Relaxed crystal structures

Mg2GeO4 (Fd-3m), relaxed in PBE0:
{"group": "Fd-3m", "origin": 2, "cell": {"a": 8.247}, "sites": [["Mg", "16c", 0, 0, 0], ["Ge", "8b", 0.375, 0.375, 0.375], ["O", "32e", 0.2505, 0.2505, 0.2505]]}
